Relaxed structures: P63/mmc Be(0001) on Pm-3m LaAlO3(110)

14 cells of Be(0001) on 3 of LaAlO3(110), with [1-100] along [001]; the film is strained by +1.2% and −3.6% in the plane and +0.1% along its normal. The learned potential PET-MAD placed the film on the substrate, for up to three pairs of terminations. DFT then relaxed up to 6 Å on each side of the interface, with the rest of the substrate held and the rest of the film rigid, and the same atoms of each slab alone.

The interface (Al21Be84La21O63), relaxed in r2SCAN+rVV10:
189
Lattice="3.7748 0 0 0 16.0153 0 0 0 43.2" pbc="T T F"
O 1.888 4.324 7.229
O 1.888 9.662 7.229
O 1.888 15 7.229
O 0.001 2.529 8.13
O 0.001 7.867 8.13
O 0.001 13.205 8.13
La 0.001 5.275 8.194
La 0.001 10.613 8.194
La 0.001 15.952 8.194
Al 1.889 2.825 8.303
Al 1.889 8.163 8.303
Al 1.889 13.501 8.303
O 1.889 1.278 9.438
O 1.889 6.617 9.438
O 1.889 11.955 9.438
O 1.887 3.895 9.755
O 1.887 9.234 9.755
O 1.887 14.572 9.755
O 0 0.019 10.914
Al 1.888 0.004 10.913
La 3.773 2.647 10.939
Al 1.888 5.342 10.913
O 0 5.357 10.914
La 3.773 7.986 10.939
O 0 10.696 10.914
Al 1.888 10.68 10.913
La 3.773 13.324 10.939
O 1.888 1.38 12.207
O 1.888 6.718 12.207
O 1.888 12.057 12.207
O 1.89 4.064 12.322
O 1.89 9.403 12.322
O 1.89 14.741 12.322
La 0 0 13.589
O 0 2.669 13.589
Al 1.887 2.669 13.589
La 0 5.338 13.589
O 0 8.008 13.589
Al 1.887 8.008 13.589
La 0 10.677 13.589
O 0 13.346 13.589
Al 1.887 13.346 13.589
O 1.887 1.335 14.924
O 1.887 4.004 14.924
O 1.887 6.673 14.924
O 1.887 9.342 14.924
O 1.887 12.011 14.924
O 1.887 14.681 14.924
O 0 0 16.259
Al 1.887 0 16.259
La 0 2.669 16.259
O 0 5.338 16.259
Al 1.887 5.338 16.259
La 0 8.008 16.259
O 0 10.677 16.259
Al 1.887 10.677 16.259
La 0 13.346 16.259
O 1.887 1.335 17.593
O 1.887 4.004 17.593
O 1.887 6.673 17.593
O 1.887 9.342 17.593
O 1.887 12.011 17.593
O 1.887 14.681 17.593
La 0 0 18.928
O 0 2.669 18.928
Al 1.887 2.669 18.928
La 0 5.338 18.928
O 0 8.008 18.928
Al 1.887 8.008 18.928
La 0 10.677 18.928
O 0 13.346 18.928
Al 1.887 13.346 18.928
O 1.887 4.066 20.171
O 1.884 1.349 20.295
O 1.886 6.727 20.317
O 1.89 9.365 20.259
O 1.891 12.042 20.317
O 1.883 14.677 20.276
La 3.766 2.701 21.547
Al 1.884 5.332 21.592
O 3.772 5.373 21.556
La 0.006 7.96 21.619
O 0.005 10.688 21.599
Al 1.892 10.654 21.608
La 0.006 13.342 21.597
Al 1.881 16.003 21.611
O 3.769 15.997 21.579
O 1.877 3.865 22.693
O 1.893 9.327 22.962
O 1.894 14.669 22.975
O 1.862 1.189 23.065
O 1.892 6.599 23.056
O 1.903 11.907 23.066
O 3.747 2.574 24.053
Al 1.861 2.716 24.113
O 0.022 13.287 24.148
O 0.017 8.011 24.198
Al 1.906 13.347 24.199
La 3.741 0.077 24.279
Al 1.905 8.021 24.269
La 3.758 10.633 24.267
La 3.74 5.294 24.391
O 1.843 4.121 25.185
O 2.003 9.309 25.765
O 1.974 14.075 25.898
Be 1.53 3.775 26.706
Be 1.406 12.756 26.837
Be 1.512 1.426 26.904
Be 1.396 8.178 26.941
Be 1.399 10.559 26.852
Be 1.376 15.267 26.906
Be 3.237 9.368 27.017
Be 3.24 14.061 26.971
Be 3.384 0.38 27.13
Be 3.466 2.569 27.094
Be 1.466 6.049 27.081
Be 3.347 7.01 27.101
Be 3.356 11.662 27.068
Be 3.475 4.871 27.28
Be 0.109 12.861 28.745
Be 2.038 0.242 28.806
Be 2.051 2.535 28.767
Be 2.024 4.873 28.805
Be 0.13 8.289 28.789
Be 0.121 10.565 28.835
Be 2.004 11.71 28.794
Be 0.117 15.121 28.824
Be 0.174 1.4 28.879
Be 0.128 3.69 28.934
Be 0.172 6.04 28.943
Be 2.058 7.167 28.873
Be 2.004 9.453 28.853
Be 1.99 13.983 28.879
Be 1.455 1.394 30.646
Be 1.48 3.696 30.611
Be 1.434 8.29 30.647
Be 3.322 9.434 30.637
Be 1.425 10.589 30.633
Be 1.421 12.836 30.637
Be 3.323 13.992 30.626
Be 1.437 15.141 30.649
Be 3.328 0.261 30.658
Be 3.35 2.535 30.663
Be 3.352 4.865 30.683
Be 1.456 6.01 30.668
Be 3.333 7.153 30.666
Be 3.301 11.715 30.658
Be 2.028 0.272 32.45
Be 0.14 1.416 32.45
Be 2.028 2.56 32.45
Be 0.14 3.704 32.45
Be 2.028 4.848 32.45
Be 0.14 5.992 32.45
Be 2.028 7.136 32.45
Be 0.14 8.28 32.45
Be 2.028 9.424 32.45
Be 0.14 10.568 32.45
Be 2.028 11.712 32.45
Be 0.14 12.855 32.45
Be 2.028 13.999 32.45
Be 0.14 15.143 32.45
Be 3.335 0.272 34.237
Be 1.448 1.416 34.237
Be 3.335 2.56 34.237
Be 1.448 3.704 34.237
Be 3.335 4.848 34.237
Be 1.448 5.992 34.237
Be 3.335 7.135 34.237
Be 1.448 8.279 34.237
Be 3.335 9.423 34.237
Be 1.448 10.567 34.237
Be 3.335 11.711 34.237
Be 1.448 12.855 34.237
Be 3.335 13.999 34.237
Be 1.448 15.143 34.237
Be 2.03 0.269 36.07
Be 0.143 1.413 36.07
Be 2.03 2.557 36.07
Be 0.143 3.701 36.07
Be 2.03 4.845 36.07
Be 0.143 5.989 36.07
Be 2.03 7.133 36.07
Be 0.143 8.277 36.07
Be 2.03 9.421 36.07
Be 0.143 10.565 36.07
Be 2.03 11.709 36.07
Be 0.143 12.853 36.07
Be 2.03 13.997 36.07
Be 0.143 15.141 36.07

The strained slab of P63/mmc Be(0001) alone (Be84), relaxed in r2SCAN+rVV10:
84
Lattice="3.7748 0 0 0 16.0153 0 0 0 22.4" pbc="T T F"
Be 3.324 0.249 6.668
Be 1.437 1.393 6.668
Be 3.324 2.537 6.668
Be 1.436 3.681 6.668
Be 3.324 4.825 6.669
Be 1.436 5.969 6.669
Be 3.324 7.113 6.669
Be 1.436 8.257 6.669
Be 3.324 9.401 6.668
Be 1.436 10.545 6.668
Be 3.324 11.689 6.668
Be 1.437 12.833 6.668
Be 3.324 13.977 6.668
Be 1.437 15.121 6.668
Be 2.002 0.247 8.495
Be 0.114 1.391 8.495
Be 2.002 2.535 8.495
Be 0.114 3.679 8.495
Be 2.001 4.823 8.495
Be 0.114 5.967 8.495
Be 2.001 7.111 8.495
Be 0.114 8.255 8.495
Be 2.001 9.399 8.495
Be 0.114 10.543 8.495
Be 2.002 11.687 8.494
Be 0.114 12.831 8.494
Be 2.002 13.975 8.495
Be 0.114 15.119 8.495
Be 3.314 0.246 10.293
Be 1.426 1.39 10.293
Be 3.313 2.534 10.293
Be 1.426 3.678 10.293
Be 3.313 4.822 10.293
Be 1.426 5.966 10.293
Be 3.313 7.11 10.293
Be 1.426 8.254 10.293
Be 3.313 9.398 10.293
Be 1.426 10.542 10.293
Be 3.313 11.686 10.293
Be 1.426 12.83 10.293
Be 3.314 13.973 10.293
Be 1.426 15.117 10.293
Be 2.006 0.245 12.088
Be 0.118 1.389 12.088
Be 2.006 2.533 12.088
Be 0.118 3.677 12.088
Be 2.006 4.821 12.088
Be 0.118 5.965 12.088
Be 2.006 7.109 12.088
Be 0.118 8.252 12.088
Be 2.006 9.396 12.088
Be 0.118 10.54 12.088
Be 2.006 11.684 12.088
Be 0.118 12.828 12.088
Be 2.006 13.972 12.088
Be 0.118 15.116 12.088
Be 3.313 0.244 13.874
Be 1.426 1.388 13.874
Be 3.313 2.532 13.874
Be 1.426 3.676 13.874
Be 3.313 4.82 13.874
Be 1.426 5.964 13.874
Be 3.313 7.108 13.874
Be 1.426 8.252 13.874
Be 3.313 9.396 13.874
Be 1.426 10.54 13.874
Be 3.313 11.684 13.874
Be 1.426 12.828 13.874
Be 3.313 13.972 13.874
Be 1.426 15.116 13.874
Be 2.008 0.242 15.708
Be 0.121 1.386 15.708
Be 2.008 2.53 15.708
Be 0.121 3.674 15.708
Be 2.008 4.818 15.708
Be 0.121 5.962 15.708
Be 2.008 7.106 15.708
Be 0.121 8.25 15.708
Be 2.008 9.394 15.708
Be 0.121 10.538 15.708
Be 2.008 11.682 15.708
Be 0.121 12.825 15.708
Be 2.008 13.969 15.708
Be 0.121 15.113 15.708
